Relaxed structures from a DFT study of gaseous Y(EtCp); name: (ethylcyclopentadienyl)yttrium

They can include metastable forms and fragments. An ion may have rearranged or come apart. Learned potentials proposed many of the starting structures.

The neutral form of Y(EtCp) (7 C, 9 H and 1 Y atoms, singlet), relaxed in ωB97X-D3(BJ):
17
pbc="F F F"
Y -2.32 -1.57 0.038
C -0.161 -0.722 1.208
C -0.118 -0.182 -0.103
C 0.912 -0.486 -1.161
C 2.126 0.446 -1.07
C -1.18 0.752 -0.209
C -1.867 0.794 1.031
C -1.236 -0.118 1.908
H 0.527 -1.469 1.607
H 0.45 -0.398 -2.159
H 1.24 -1.535 -1.063
H 2.619 0.354 -0.09
H 1.823 1.498 -1.193
H 2.867 0.209 -1.85
H -1.418 1.342 -1.095
H -2.733 1.414 1.265
H -1.53 -0.327 2.937

The cation of Y(EtCp) (7 C, 9 H and 1 Y atoms, charge +1, doublet), relaxed in ωB97X-D3(BJ):
17
pbc="F F F"
Y 0.701 1.404 0.919
C 0.377 0.491 -1.362
C -0.036 -0.491 -0.417
C -1.462 -0.725 0.027
C -1.813 0.313 1.104
C 1.123 -0.95 0.272
C 2.247 -0.257 -0.256
C 1.789 0.628 -1.259
H -0.269 1.023 -2.062
H -1.582 -1.739 0.436
H -2.156 -0.63 -0.821
H -2.838 0.221 1.489
H -1.764 1.357 0.704
H -1.168 0.203 2.011
H 1.15 -1.719 1.046
H 3.287 -0.409 0.041
H 2.413 1.28 -1.873

The anion of Y(EtCp) (7 C, 9 H and 1 Y atoms, charge -1, doublet), relaxed in ωB97X-D3(BJ):
17
pbc="F F F"
Y -2.341 -1.615 0.149
C -0.137 -0.689 1.197
C -0.119 -0.147 -0.113
C 0.903 -0.445 -1.179
C 2.164 0.421 -1.049
C -1.214 0.739 -0.231
C -1.919 0.761 1.008
C -1.246 -0.128 1.903
H 0.586 -1.404 1.594
H 0.448 -0.29 -2.172
H 1.182 -1.512 -1.133
H 2.649 0.26 -0.073
H 1.911 1.491 -1.12
H 2.898 0.187 -1.84
H -1.476 1.298 -1.132
H -2.789 1.378 1.241
H -1.498 -0.305 2.95
